Relaxed structures: Ba3Nb on amorphous HfSiO4

The learned potential PET-MAD made the oxide and the electrode by melting and quenching. DFT then relaxed the atoms toward forces of 0.1 eV/Å.

A periodic stack of oxide and electrode (Ba17Hf19Nb6O76Si19), relaxed in r2SCAN:
137
Lattice="10.5 0 0 0 10.5 0 0 0 25.6618" pbc="T T T"
O 7.157 7.315 0.308
Si 9.726 1.595 0.547
O 6.458 2.241 0.515
O 0.563 0.685 0.654
O 5.978 4.851 1.032
O 1.902 9.011 1.04
O 5.837 9.557 0.999
O 4.021 6.696 1.327
Hf 10.413 8.271 1.421
Si 6.985 8.484 1.387
O 0.454 6.37 1.476
O 8.481 9.171 1.616
Hf 5.59 0.928 1.8
O 8.81 4.78 1.902
Si 4.611 5.317 1.865
O 8.917 1.904 1.952
Hf 7.236 3.577 2.137
O 3.491 4.161 2.078
O 3.624 1.03 2.182
Si 9.984 5.65 2.558
Hf 2.083 10.312 2.756
O 6.716 7.819 2.87
O 5.601 2.648 3.045
O 0.167 9.604 2.99
O 9.286 7.106 3.078
Hf 8.876 0.148 3.172
O 6.899 0.412 3.204
O 5.365 5.526 3.322
Hf 3.371 2.774 3.503
O 3.245 8.934 3.64
O 0.25 5.055 3.837
Si 7.947 7.651 3.889
O 7.662 3.903 4.195
O 8.379 9.052 4.558
O 9.425 1.254 4.722
Si 4.779 5.659 4.801
O 1.678 0.069 4.918
O 3.457 4.73 4.895
O 7.728 6.527 5.037
O 4.08 1.387 5.128
Si 3.319 8.172 5.063
O 4.617 7.2 5.233
Hf 0.723 1.919 5.276
O 2.032 7.202 5.334
Si 7.437 4.966 5.369
Hf 1.434 5.11 5.437
Ba 6.831 1.558 5.534
O 5.844 4.921 5.817
Si 3.01 0.398 5.874
Ba 10.419 8.64 6.085
O 3.51 9.377 6.216
O 0.114 3.553 6.373
O 8.194 4.519 6.726
O 10.482 5.993 6.813
O 2.249 1.351 6.955
Si 9.727 4.611 7.288
Ba 4.065 3.412 7.434
O 9.842 4.356 8.856
Ba 0.729 1.998 9.04
Ba 1.012 6.387 9.396
Ba 8.686 9.697 11.055
Ba 4.374 0.541 11.317
Ba 8.53 3.874 11.58
Ba 3.467 4.513 12.005
Nb 0.548 1.658 12.951
Ba 1.76 8.732 13.626
Nb 9.219 0.646 14.16
Nb 2.765 1.931 14.415
Nb 1.092 3.899 14.542
Ba 8.955 7.058 14.932
Nb 9.402 3.045 15.089
Ba 5.929 9.954 15.365
Ba 5.579 4.059 15.472
Nb 0.834 1.227 15.691
O 7.278 7.984 16.664
Ba 8.968 0.561 18.1
Ba 2.689 2.89 18.21
Si 6.892 7.94 18.204
Ba 2.292 8.621 18.157
Ba 9.061 4.602 18.426
O 5.487 7.222 18.559
O 6.834 9.494 18.753
O 8.121 7.174 19.1
Hf 4.629 5.697 19.528
O 2.566 6.325 19.541
O 10.109 8.965 19.533
O 4.137 10.231 19.461
O 6.272 4.465 19.589
O 5.785 1.767 19.996
O 8.206 2.748 19.973
Si 9.372 7.628 20.028
O 10.435 6.392 20.061
Si 6.605 3.101 20.37
Hf 6.013 10.271 20.376
O 1.21 4.181 20.499
O 1.847 9.873 20.516
Si 3.156 0.284 20.625
Si 1.435 5.795 20.579
O 2.757 1.847 20.662
O 0.001 1.422 20.983
O 4.306 5.341 21.409
Hf 0.017 9.921 21.38
O 6.408 8.698 21.528
O 8.988 8.04 21.586
Hf 8.652 1.924 21.782
O 4.138 0.002 21.956
Hf 1.413 2.725 21.959
O 6.806 3.121 22.001
O 1.698 6.267 22.11
Si 7.545 8.106 22.482
O 0.894 8.844 22.837
O 9.924 3.241 22.872
O 7.341 6.629 23.039
O 9.801 0.303 23.204
O 2.05 0.974 23.244
O 2.502 3.724 23.178
Hf 3.601 5.333 23.215
O 7.457 1.201 23.365
Si 3.614 0.502 23.453
O 7.802 9.101 23.749
Hf 0.786 7.056 23.852
Si 8.421 0.05 24.011
O 4.648 1.565 24.013
Hf 6.235 2.717 24.146
O 5.197 4.409 24.082
O 4.804 6.973 24.215
Si 9.473 4.035 24.282
O 10.07 5.5 24.305
O 7.829 4.144 24.468
O 3.4 9.785 24.521
Hf 6.503 5.966 24.706
O 2.402 6.233 24.68
Hf 1.247 9.863 24.651
O 10.242 8.452 25.122
O 9.966 2.982 25.427
Hf 3.388 7.825 25.448
O 8.643 0.579 25.494

A periodic stack of oxide and electrode (Ba17Hf19Nb6O76Si19), relaxed in r2SCAN:
137
Lattice="10.5 0 0 0 10.5 0 0 0 25.6781" pbc="T T T"
O 1.838 7.025 0.107
O 2.662 9.964 0.107
O 3.411 2.155 0.465
Si 2.928 3.741 0.47
Hf 5.717 8.838 0.783
O 7.461 8.079 0.901
Hf 1.275 8.873 0.883
O 9.753 2.588 1.068
Si 9.577 1.011 1.26
O 9.666 4.898 1.438
Hf 8.779 6.7 1.462
O 0.496 0.279 1.616
Hf 4.999 1.465 1.579
O 5.973 3.141 1.648
O 3.048 4.168 2.049
O 7.056 5.643 2.066
O 6.279 10.392 2.243
O 10.136 8.166 2.326
O 4.786 7.99 2.391
O 8.645 0.897 2.612
Si 6.611 4.218 2.67
O 2.444 9.174 2.889
O 3.837 1.163 3.14
Hf 9.741 3.756 3.078
O 1.183 2.608 3.173
Si 2.097 3.98 3.313
Si 7.445 0.093 3.363
Hf 1.797 0.643 3.413
O 7.795 3.459 3.464
O 0.981 5.109 3.518
Si 3.741 8.417 3.549
O 5.495 4.625 3.846
Si 9.833 8.811 3.824
O 8.193 9.183 3.827
O 0.209 10.119 4.232
Ba 6.597 7.05 4.416
O 3.275 7.111 4.434
O 6.705 0.783 4.617
O 3.04 3.791 4.61
O 4.581 9.306 4.614
O 10.099 7.776 5.033
Si 4.56 4.12 5.075
Hf 4.593 0.745 5.24
O 9.967 3.755 5.179
Hf 10.318 5.77 5.223
O 2.485 0.826 5.288
O 5.09 2.774 5.755
Si 3.128 6.539 5.986
O 4.376 5.414 6.074
O 1.675 5.83 6.142
Ba 7.879 2.687 6.176
Ba 1.313 9.497 6.716
O 4.623 0.18 7.099
Ba 1.706 3.091 7.121
O 3.346 7.655 7.114
Ba 5.711 8.529 8.082
Si 4.095 0.768 8.738
Ba 5.223 3.771 9.685
Ba 2.308 7.436 9.728
Nb 1.986 1.268 10.181
Ba 9.354 3.923 10.423
Ba 9.277 10.401 10.422
Nb 2.029 3.943 10.97
Ba 5.372 0.021 11.757
Nb 2.027 10.339 12.318
Nb 3.343 2.528 12.428
Ba 10.141 7.245 12.684
Nb 0.615 1.68 12.762
Ba 4.143 6.225 13.285
Nb 1.29 4.079 13.393
Ba 7.958 2.829 14.16
Ba 3.325 2.106 15.458
Ba 0.284 9.883 16.005
Ba 0.419 5.265 16.582
O 0.301 0.791 18.419
O 0.43 8.714 18.571
O 10.255 3.485 18.711
Ba 6.486 0.156 18.905
O 9.807 5.996 19.075
O 2.196 2.393 19.218
O 4.977 2.457 19.181
Si 0.555 2.164 19.286
O 7.699 4.271 19.321
Si 10.463 10.002 19.478
Si 9.269 4.544 19.582
O 8.865 10.171 19.785
Si 3.607 1.939 19.929
O 3.739 0.322 20.101
Hf 0.385 7.382 20.128
Hf 5.923 4.005 20.203
O 4.638 5.442 20.239
O 2.442 7.869 20.47
O 10.395 1.855 20.71
O 1.027 10.145 20.787
O 1.375 5.628 21.052
O 9.599 4.396 21.161
O 3.774 2.685 21.352
Hf 3.309 6.29 21.443
O 6.845 10.17 21.392
Hf 8.717 8.933 21.507
Hf 3.099 9.503 21.488
O 7.335 7.433 21.645
Si 0.507 4.568 21.946
O 4.642 7.933 21.87
O 1.445 3.256 21.997
O 6.453 3.811 22.021
O 10.21 7.649 22.175
Hf 0.669 1.212 22.446
Si 6.077 7.545 22.651
Si 3.166 3.158 22.827
O 4.652 0.024 22.857
O 3.344 4.801 22.92
Si 6.272 10.327 22.879
O 9.471 10.415 22.902
O 2.117 10.261 23.023
O 2.363 7.182 23.187
O 0.171 5.069 23.44
O 5.681 6.178 23.471
O 6.484 8.848 23.621
O 7.173 0.948 23.678
O 2.239 2.065 23.699
O 4.559 2.699 23.746
O 9.799 2.152 23.854
Hf 6.018 4.161 23.892
Hf 0.378 7.184 24.028
Si 8.764 0.883 24.055
Hf 3.495 0.663 24.484
O 7.772 3.972 24.733
Hf 3.424 6.425 24.737
O 0.087 8.835 25.04
Hf 9.8 4.132 25.216
O 9.468 6.307 25.227
O 4.567 7.829 25.267
O 4.134 4.669 25.486
O 8.829 0.42 25.616
O 1.476 4.029 25.558
O 5.208 0.233 25.666

A periodic stack of oxide and electrode (Ba17Hf19Nb6O76Si19), relaxed in r2SCAN:
137
Lattice="10.5 0 0 0 10.5 0 0 0 25.3287" pbc="T T T"
O 3.149 5.709 0.184
O 4.966 9.834 0.31
Hf 0.531 2.624 0.52
Hf 9.662 6.104 0.552
O 0.752 7.334 0.783
O 7.498 9.58 0.864
O 9.111 2.189 1.003
Si 1.643 8.64 0.968
O 5.47 7.31 1.302
Si 4.705 8.755 1.471
O 3.16 8.214 1.562
O 8.398 7.073 1.659
Hf 4.069 5.996 1.802
O 6.858 2.847 1.877
O 1.666 2.559 2.114
O 1.004 9.597 2.134
O 4.213 3.818 2.2
O 10.213 4.877 2.245
O 3.982 1.268 2.602
Hf 7.527 8.527 2.625
Si 3.11 2.593 2.747
Si 5.751 3.545 2.804
O 5.388 9.213 2.851
Hf 8.324 1.728 3.031
O 6.18 5.101 3.076
Si 0.09 9.848 3.44
O 7.19 0.213 3.483
O 10.084 0.884 3.473
O 3.097 6.304 3.498
O 9.298 8.887 3.57
Si 10.208 5.119 3.815
Hf 5.147 0.445 4.022
O 5.642 2.607 4.089
O 2.916 3.067 4.29
O 0.576 6.451 4.349
O 7.008 7.298 4.293
O 8.704 5.381 4.366
Si 7.088 5.693 4.368
O 3.555 9.892 4.571
O 8.151 2.598 4.748
O 0.425 3.906 4.706
Si 2.161 6.511 4.777
O 0.898 9.649 4.868
Si 1.919 3.716 5.372
Si 2.397 9.451 5.549
O 6.488 4.94 5.668
O 2.465 7.793 5.729
O 2.444 5.223 5.772
O 5.326 1.025 6.022
Hf 6.434 2.84 6.107
Ba 9.155 7.742 6.13
Ba 9.998 1.529 6.252
O 1.91 2.758 6.663
O 2.484 10.316 6.911
Hf 3.645 1.618 7.141
O 4.84 3.272 7.265
Ba 4.592 5.829 7.495
Ba 7.532 0.428 9.428
Ba 2.097 9.754 9.72
Ba 0.641 3.719 9.77
Ba 4.487 3.002 10.822
Ba 5.507 7.682 11.345
Ba 9.926 7.011 12.165
Nb 2.744 5.747 12.278
Ba 10.381 0.628 13.335
Nb 1.472 3.975 13.297
Nb 2.399 8.079 13.644
Ba 4.539 0.397 14.134
Ba 7.338 4.138 14.053
Nb 4.306 6.75 14.329
Nb 3.555 4.39 14.768
Nb 1.57 6.01 15.058
Ba 8.284 7.717 16.672
Ba 1.04 2.932 17.075
Ba 1.811 8.909 17.151
O 9.979 9.05 18.008
Ba 4.55 6.155 18.146
Si 0.267 6.226 18.544
Ba 6.5 2.123 18.691
O 6.551 7.802 18.739
O 0.487 4.599 18.868
O 9.136 6.354 18.875
O 7.888 10.123 19.101
O 5.222 10.158 19.07
O 2.567 0.237 19.367
Si 9.504 9.703 19.38
Si 6.577 9.192 19.496
O 10.468 0.537 19.581
O 6.074 4.626 19.59
O 3.383 8.297 19.689
Si 3.831 9.838 19.9
O 1.57 2.582 19.963
Si 1.378 1.027 20.201
Hf 7.916 5.288 20.167
O 0.97 6.663 20.175
O 8.265 3.258 20.304
O 3.1 5.019 20.539
O 9.607 8.834 20.721
Hf 1.15 4.448 20.773
O 6.371 9.187 21.104
O 4.889 6.501 21.241
O 5.376 2.342 21.331
Hf 2.908 7.05 21.321
Hf 5.047 4.329 21.373
O 4.028 10.254 21.448
O 7.581 1.016 21.546
O 9.704 5.198 21.504
O 7.945 6.933 21.602
Si 8.361 2.405 21.682
O 9.904 1.994 21.836
Hf 10.169 7.276 21.828
O 1.562 0.748 21.868
O 1.476 8.501 22.127
Hf 5.82 0.565 22.286
Hf 6.099 7.522 22.435
O 1.632 5.929 22.539
O 1.381 3.345 22.596
Si 0.702 1.892 22.742
O 3.902 8.06 22.932
O 7.989 3.159 23.11
Hf 2.724 9.653 23.132
O 3.943 3.93 23.155
Hf 8.11 5.346 23.153
O 4.139 1.131 23.582
O 6.357 9.209 23.609
O 9.533 6.743 23.817
Hf 2.195 4.756 24.06
O 0.494 1.425 24.245
Si 4.095 2.637 24.224
O 6.846 0.959 24.363
O 1.968 9.456 24.948
O 2.681 2.885 25.012
O 5.432 3.052 25.025
Si 6.505 9.999 25.016
Hf 7.417 2.849 25.141
O 0.459 4.426 25.064
O 8.125 4.756 25.158

A periodic stack of oxide and electrode (Ba17Hf19Nb6O76Si19), relaxed in r2SCAN:
137
Lattice="10.5 0 0 0 10.5 0 0 0 24.9812" pbc="T T T"
O 9.177 2.744 0.076
O 7.934 7.722 0.052
O 3.889 3.971 0.162
Si 6.351 7.464 0.237
O 6.627 3.296 0.265
Si 0.136 2.172 0.44
O 3.494 0.076 0.645
O 0.061 0.542 0.606
Hf 4.806 2.122 0.583
O 1.922 5.644 0.675
Si 8.066 3.461 1.044
O 8.34 5.032 1.041
Hf 0.883 7.239 1.36
O 9.642 8.87 1.696
O 0.62 2.873 1.844
O 6.05 1.207 1.873
Hf 2.536 4.018 1.914
O 6.402 7.286 1.863
O 1.578 9.316 2.013
Si 0.107 10.127 1.984
O 3.525 2.405 2.059
Hf 8.584 6.778 2.103
Si 3.165 9.863 2.079
O 4.195 8.675 2.396
O 8.218 2.633 2.489
O 3.757 5.303 2.838
Si 6.884 1.793 3.108
O 0.022 6.591 3.136
O 10.45 0.621 3.221
O 3.13 0.315 3.379
Hf 5.8 8.321 3.529
O 7.787 5.518 3.587
O 1.407 4.154 3.809
O 7.94 8.161 3.815
Hf 10.486 2.568 3.851
O 7.442 0.531 3.986
O 6.131 2.828 4.045
Si 3.908 5.749 4.366
O 5.109 6.856 4.614
Si 3.775 0.241 4.855
Hf 0.719 5.723 4.895
O 2.553 6.535 4.883
O 5.052 9.717 4.851
O 9.553 4.16 4.971
Si 8.208 5.169 5.063
Si 8.807 8.238 5.201
O 1.249 1.954 5.283
O 10.325 8.777 5.266
O 4.167 4.502 5.382
O 4.063 1.709 5.458
Si 7.868 0.478 5.572
O 9.388 1.106 5.616
O 8.975 6.603 5.671
O 2.666 10.029 5.843
Hf 0.714 10.499 5.931
Hf 5.706 3.042 5.992
O 7.91 9.38 6.033
O 7.191 4.513 6.143
Hf 2.619 3.205 6.253
O 6.95 1.465 6.465
O 1.3 4.687 6.586
Ba 4.054 8.078 6.895
O 4.385 3.194 7.569
Ba 9.578 2.838 7.664
Ba 3.147 1.523 9.23
Ba 1.754 5.324 9.321
Ba 5.974 4.909 9.589
Ba 8.916 8.334 10.794
Ba 2.65 8.699 11.177
Ba 9.511 3.618 11.935
Nb 5.667 7.243 12.294
Ba 6.077 0.634 12.525
Nb 3.577 5.724 12.806
Nb 5.543 4.296 13.106
Nb 7.59 5.861 13.283
Ba 2.479 2.284 13.866
Nb 4.294 8.096 14.195
Ba 1.013 7.237 14.742
Nb 5.574 6.124 14.969
Ba 7.752 8.68 15.569
Ba 7.525 3.344 16.037
Ba 3.135 4.952 17.61
O 10.449 8.467 17.751
Ba 3.71 10.118 17.941
Si 1.487 7.802 18.24
O 8.133 9.62 18.27
O 6.17 0.801 18.413
O 4.354 2.625 18.424
O 7.05 3.276 18.809
O 1.258 6.341 18.983
Si 9.581 9.151 18.956
Si 5.806 2.302 19.094
Ba 7.413 5.874 19.32
Si 6.988 10.197 19.284
O 1.865 8.825 19.515
O 10.21 0.003 19.596
O 5.928 8.987 19.619
O 1.673 3.686 19.732
O 2.663 0.87 19.997
O 9.235 8.021 20.026
O 4.137 4.771 20.082
Hf 3.311 2.726 20.344
Ba 9.31 2.515 20.508
O 7.529 0.359 20.635
O 5.399 2.04 20.673
Hf 0.964 5.329 20.718
Hf 1.284 10.253 20.874
O 4.652 7.211 21.017
Si 5.794 8.357 21.16
Si 4.552 5.61 21.372
O 7.167 7.67 21.574
O 6.009 5.092 21.846
O 0.62 1.366 21.999
Hf 9.179 7.327 21.972
O 0.995 6.895 22.144
O 5.305 9.598 22.096
O 0.538 3.956 22.199
O 2.902 2.647 22.292
Hf 6.587 1.005 22.387
O 10.499 9.098 22.392
O 2.387 9.52 22.537
O 7.435 2.789 22.554
O 3.499 5.407 22.587
Si 1.34 2.652 22.697
O 8.589 5.629 22.918
Si 1.426 8.206 23.096
Hf 7.104 4.579 23.397
O 7.9 10.489 23.459
O 5.024 1.067 23.778
Hf 4.062 9.678 23.789
O 2.94 7.752 23.958
Hf 9.149 9.17 24.191
O 1.258 2.525 24.337
Hf 3.638 5.845 24.451
O 5.738 6.096 24.518
O 0.579 8.204 24.539
O 5.431 8.661 24.728

A periodic stack of oxide and electrode (Ba17Hf19Nb6O76Si19), relaxed in r2SCAN:
137
Lattice="10.5 0 0 0 10.5 0 0 0 26.0277" pbc="T T T"
O 1.927 9.33 0.018
O 5.714 2.353 0.286
O 4.475 7.901 0.418
O 6.94 4.71 0.52
O 9.819 2.465 0.59
Hf 8.383 6.19 0.651
O 8.927 10.162 0.927
Si 5.884 3.704 1.141
O 4.325 4.328 1.254
Hf 0.935 6.393 1.495
Si 1.969 9.569 1.589
O 3.035 6.277 1.792
O 9.766 5.245 1.919
Si 4.766 8.655 1.904
O 6.197 9.365 1.866
Hf 9.73 1.157 2.006
O 1.269 0.469 2.116
O 3.483 9.646 2.147
O 1.084 8.36 2.211
O 7.26 6.75 2.253
O 1.722 4.162 2.37
Si 3.205 4.784 2.424
Hf 8.061 8.809 2.373
O 6.192 3.387 2.708
O 8.079 1.565 3.09
O 4.713 7.718 3.243
O 1.064 6.313 3.534
O 9.659 9.86 3.514
O 0.146 2.326 3.653
Si 7.365 2.869 3.693
Hf 0.097 4.476 3.769
O 8.421 4.068 4.02
O 3.769 4.643 3.957
Hf 1.556 0.996 4.112
Hf 7.865 6.267 4.073
Hf 0.044 7.981 4.1
O 3.332 1.759 4.215
O 1.882 9.464 4.628
O 9.661 6.104 5.004
O 6.582 2.354 5.05
Hf 4.903 7.444 5.134
O 6.306 6.142 5.29
O 1.429 4.441 5.407
Si 2.984 4.897 5.424
Hf 4.63 2.346 5.483
Ba 8.431 0.171 5.594
O 3.289 6.43 5.827
O 0.76 0.673 6.024
O 0.157 8.518 6.244
Si 1.323 9.645 6.166
O 3.806 3.857 6.414
O 4.979 9.011 6.395
O 4.296 1.025 6.906
O 2.5 9.519 7.293
Ba 10.462 6.138 7.404
Si 4.111 9.947 7.369
O 4.457 9.89 8.934
Ba 3.561 2.33 9.29
Ba 2.708 8.467 10.244
Ba 6.639 9.388 10.187
Ba 9.554 2.304 11.155
Ba 6.041 5.151 11.745
Ba 9.793 8.19 12.439
Ba 1.755 4.958 12.97
Ba 2.233 0.275 13.807
Ba 6.528 1.026 13.977
Nb 8.595 5.717 13.977
Nb 6.392 7.797 13.951
Nb 3.966 7.129 14.205
Nb 6.815 5.295 15.229
Nb 4.641 9.055 15.772
Ba 9.574 3.124 16.14
Ba 4.085 3.457 16.207
Ba 8.401 8.557 16.401
Nb 5.106 6.755 16.547
Ba 1.64 6.696 17.152
Hf 7.376 5.545 18.444
O 9.1 6.927 18.423
O 8.841 4.034 18.555
Ba 6.57 1.581 19.064
O 10.183 9.295 19.057
O 6.273 4.084 19.321
Si 9.846 7.771 19.571
O 9.921 2.002 19.781
Si 9.541 3.587 19.948
O 6.791 6.82 19.917
O 0.794 7.106 19.913
O 2.367 0.473 20.01
O 4.035 2.575 19.968
Hf 4.466 4.578 19.962
Hf 0.413 0.333 20.094
O 2.69 5.551 20.117
O 0.366 4.463 20.187
Ba 4.311 8.183 20.156
Si 1.23 5.723 20.736
Si 3.482 1.323 20.866
O 9.026 7.799 20.954
O 6.728 9.15 21.042
Si 7.422 7.684 21.115
O 4.721 0.316 21.188
O 8.541 3.818 21.208
O 7.257 1.6 21.599
O 4.924 5.76 21.557
O 0.111 10.314 21.891
O 2.762 1.817 22.218
Si 7.631 3.034 22.319
O 1.04 5.912 22.309
Hf 6.333 0.085 22.513
O 7.142 7.088 22.604
O 6.296 3.874 22.674
O 3.598 4.116 22.906
Si 5.047 4.898 22.928
Si 0.594 9.838 23.384
O 2.217 9.848 23.377
Si 2.757 2.852 23.467
O 8.492 2.685 23.619
O 0.05 8.299 23.71
O 5.319 8.731 23.668
O 1.223 3.145 23.825
O 7.715 9.468 23.76
O 5.683 1.3 23.873
Si 6.809 8.063 23.862
Hf 0.763 6.394 24.231
O 5.109 5.601 24.378
O 2.785 7.218 24.388
O 10.281 0.137 24.538
O 3.503 2.386 24.824
Hf 9.995 3.112 24.777
O 9.749 5.054 24.796
Hf 3.461 9.147 24.751
Si 4.838 1.537 25.227
O 7.535 7.441 25.165
Hf 9.189 8.982 25.348
O 4.38 0.106 25.735
O 1.79 5.468 25.786
Hf 3.747 6.114 25.775
O 10.257 7.24 25.961

A periodic stack of oxide and electrode (Ba17Hf19Nb6O76Si19), relaxed in r2SCAN:
137
Lattice="10.5 0 0 0 10.5 0 0 0 25.0484" pbc="T T T"
O 5.299 3.701 0.01
Si 3.71 4.072 0.045
O 3.386 8.277 0.128
O 3.291 5.643 0.246
Si 2.924 9.821 0.242
Si 6.898 3.674 0.34
O 7.328 5.248 0.27
Si 6.481 6.651 0.261
O 0.137 6.397 0.621
O 7.406 7.899 0.586
O 6.681 0.158 0.899
Si 10.469 10.328 0.958
O 4.006 0.182 1.058
Si 3.71 6.983 1.087
O 1.595 9.998 1.244
O 3.148 3.315 1.362
O 5.288 6.706 1.378
O 10.296 3.711 1.604
O 9.569 9.193 1.599
O 7.45 3.033 1.698
Si 5.37 0.312 1.921
O 10.431 1.114 1.962
Hf 7.689 9.083 2.167
Hf 0.106 5.449 2.382
O 2.926 7.279 2.445
O 5.289 1.664 2.74
Hf 9.088 2.639 2.72
Si 3.025 3.78 2.896
O 5.587 9.528 2.926
O 1.915 4.915 3.074
O 8.034 0.345 3.341
Hf 1.488 0.676 3.375
O 7.799 7.748 3.569
O 2.593 2.438 3.725
O 4.448 4.106 3.666
O 9.189 4.542 3.712
O 0.429 6.78 4.078
O 0.042 1.817 4.36
Hf 2.636 7.075 4.405
O 1.004 9.714 4.431
Hf 4.556 2.019 4.582
O 7.901 2.527 4.553
O 4.755 7.144 4.63
O 3.378 0.308 4.699
Si 7.599 0.933 4.77
Hf 4.862 9.152 5.014
Si 7.61 7.523 5.139
O 6.072 0.704 5.294
Hf 5.08 5.188 5.391
O 7.173 5.965 5.369
Hf 8.435 4.262 5.599
O 3.086 5.579 5.617
Si 10.43 6.939 5.614
O 9.082 7.832 5.843
O 8.733 0.492 5.916
Si 10.083 1.468 5.904
O 6.67 8.577 5.911
O 4.274 3.16 6.182
Hf 2.111 9.582 6.222
O 10.065 5.518 6.303
O 1.227 7.676 6.315
O 9.649 2.871 6.605
O 0.862 0.853 6.682
Ba 1.771 3.806 6.65
O 3.995 9.396 6.863
Ba 8.2 9.313 8.07
Ba 5.634 2.801 8.282
Ba 0.597 6.865 9.152
Ba 4.406 8.544 9.265
Ba 0.449 1.583 9.51
Nb 1.496 9.384 11.368
Ba 3.096 4.486 11.655
Ba 8.058 5.416 11.74
Nb 9.503 8.951 12.07
Ba 6.546 0.727 12.416
Nb 2.313 0.825 12.692
Nb 10.264 0.85 12.838
Nb 0.585 7.305 12.837
Ba 3.859 8.155 14.121
Nb 0.887 9.634 14.267
Ba 0.483 4.204 14.62
Ba 8.755 7.787 15.537
Ba 3.186 1.814 15.991
Ba 8.631 1.482 16.326
Ba 3.004 5.943 17.841
O 9.198 4.118 18.063
O 8.979 6.927 18.418
O 10.124 1.341 18.589
Hf 0.494 3.244 18.63
O 2.351 2.012 18.71
Ba 1.521 9.891 18.668
Si 8.567 5.334 18.881
Ba 6.331 8.602 19.005
O 6.961 5.361 19.105
O 4.041 3.967 19.536
O 7.862 0.586 19.655
Si 9.725 7.16 19.926
Si 9.37 1.153 20.026
Si 3.024 2.783 19.971
O 0.761 7.576 19.98
O 6.152 2.55 20.107
O 9.437 5.568 20.302
O 1.651 3.628 20.479
Hf 5.816 4.478 20.48
O 9.307 2.665 20.638
Si 6.695 1.172 20.663
O 5.584 10.498 20.75
O 8.773 8.177 20.759
O 10.146 0.106 20.952
O 3.465 1.822 21.209
O 2.155 9.773 21.371
O 4.696 5.768 21.617
Hf 2.19 7.672 21.568
O 6.511 7.673 21.617
O 7.188 4.411 21.919
Hf 3.968 -0.001 22.011
O 7.472 1.453 22.088
Si 7.995 8.065 22.215
Si 5.208 7.069 22.406
O 4.04 8.227 22.356
Hf 8.602 3.288 22.46
Hf 1.443 3.753 22.536
O 1.616 5.937 22.504
O 0.58 1.994 22.73
Hf 0.648 10.464 22.714
O 0.609 8.306 22.91
O 7.877 9.451 23.014
O 8.656 6.913 23.099
O 10.119 4.477 23.175
O 5.27 0.362 23.483
Hf 10.481 6.508 23.733
O 2.958 3.57 23.766
O 2.552 10.414 23.823
Hf 7.09 0.515 23.928
O 5.696 6.779 23.897
O 7.613 2.679 24.246
O 10.103 0.109 24.478

A periodic stack of oxide and electrode (Ba17Hf19Nb6O76Si19), relaxed in r2SCAN:
137
Lattice="10.5 0 0 0 10.5 0 0 0 25.3782" pbc="T T T"
Si 9.398 6.509 0.054
Si 1.999 6.652 0.11
Hf 6.219 2.706 0.337
O 9.482 0.667 0.465
O 9.036 8.09 0.474
O 4.199 10.196 0.465
O 6.743 0.652 0.63
O 5.435 6.062 0.684
O 6.187 8.584 0.817
O 4.171 3.726 1.044
O 2.186 8.031 1.014
Hf 2.235 10.186 1.094
Si 5.672 10.081 1.216
O 9.089 5.802 1.526
O 2.206 5.707 1.641
Si 5.754 7.259 1.707
O 0.406 3.537 1.804
Si 9.517 0.54 2.06
Hf 2.338 3.458 2.125
O 6.859 3.524 2.159
O 0.517 10.471 2.417
O 2.527 1.485 2.468
Hf 9.212 3.974 2.639
O 4.479 7.65 2.615
Hf 8.789 7.841 2.623
O 8.549 9.829 2.588
O 7.023 7.057 2.679
O 5.527 10.27 2.792
O 9.106 1.875 2.901
Hf 2.412 7.196 2.97
O 2.735 9.256 3.246
O 0.358 7.556 3.413
Si 6.203 3.814 3.641
O 5.242 5.146 3.623
O 2.471 3.87 4.003
Hf 1.727 0.356 4.156
O 10.104 4.827 4.191
Hf 4.682 9.303 4.246
O 5.481 2.544 4.314
O 7.566 4.171 4.492
O 3.195 6.464 4.682
O 8.782 8.171 4.714
Si 4.774 6.098 4.886
Si 10.385 8.055 4.947
O 1.056 1.965 5.144
O 5.437 7.588 5.104
O 3.473 0.236 5.184
Ba 8.361 0.72 5.173
O 0.545 9.505 5.224
Si 2.022 3.247 5.431
O 5.959 10.297 5.523
Si 10.369 5.192 5.741
O 0.198 6.801 5.947
Hf 4.923 1.522 6.023
O 5.311 5.244 6.19
O 3.31 2.834 6.324
O 1.203 4.395 6.291
Hf 7.115 4.353 6.597
O 9.136 4.756 6.704
O 6.679 2.47 6.8
Ba 6.631 8.21 7.286
Ba 3.57 4.52 8.411
Ba 9.635 5.071 9.408
Ba 2.954 0.178 9.484
Ba 6.818 1.478 9.562
Ba 6.024 6.181 11.065
Nb 4 2.929 11.972
Nb 7.222 3.074 12.297
Ba 0.387 2.307 12.679
Nb 5.528 1.177 13.01
Ba 3.49 9.104 13.342
Ba 8.313 9.643 13.305
Nb 5.339 4.143 13.805
Ba 2.244 5.373 14.156
Ba 8.542 5.582 14.431
Nb 3.673 2.205 14.716
Nb 6.911 2.354 14.814
Ba 5.633 10.187 16.914
Ba 5.154 5.119 17.094
Si 2.94 2.497 17.214
Ba 1.656 9.951 17.241
Ba 9.369 2.694 17.817
O 1.672 2.029 18.329
O 4.09 3.122 18.347
O 3.308 8.524 18.946
O 4.858 0.372 19.311
O 7.17 2.435 19.441
O 1.621 6.338 19.594
Hf 5.15 2.275 19.819
Si 3.003 7.205 19.785
O 4.331 6.242 19.858
O 1.639 10.323 20.063
O 9.793 1.496 20.187
Hf 1.296 1.84 20.378
O 0.884 3.855 20.432
Ba 9.964 8.943 20.531
Hf 3.57 10.041 20.644
Si 0.898 5.4 20.785
O 3.36 1.664 20.965
O 9.898 6.025 21.047
O 4.479 3.959 21.088
O 7.765 10.238 21.058
Hf 8.016 1.774 21.172
Si 4.962 5.485 21.197
O 6.562 5.474 21.233
O 2.758 7.87 21.299
O 6.074 1.969 21.738
O 5.325 9.251 21.672
O 7.757 7.767 21.818
Si 6.927 9.145 21.915
O 1.761 5.665 22.145
Hf 8.26 5.796 22.181
O 8.525 3.614 22.402
O 0.992 1.238 22.498
O 4.327 6.268 22.493
Si 2.79 6.82 22.618
Hf 4.387 2.607 22.785
O 3.106 9.914 22.752
O 8.577 1.257 23.334
O 9.942 9.258 23.429
O 6.876 9.615 23.514
O 2.596 3.097 23.558
Hf 4.827 10.314 23.623
Hf 1.366 9.779 23.675
Si 1.313 2.189 23.785
Si 8.923 2.792 23.795
O 2.171 7.668 23.869
O 8.564 6.052 24.128
O 10.48 3.048 24.152
O 5.382 4.139 24.278
O 5.084 1.644 24.449
Hf 8.571 9.954 24.605
O 3.159 5.695 24.767
O 1.661 1.042 24.926
O 7.991 3.194 25.049
O 0.461 6.291 25.128
Si 4.477 4.956 25.355
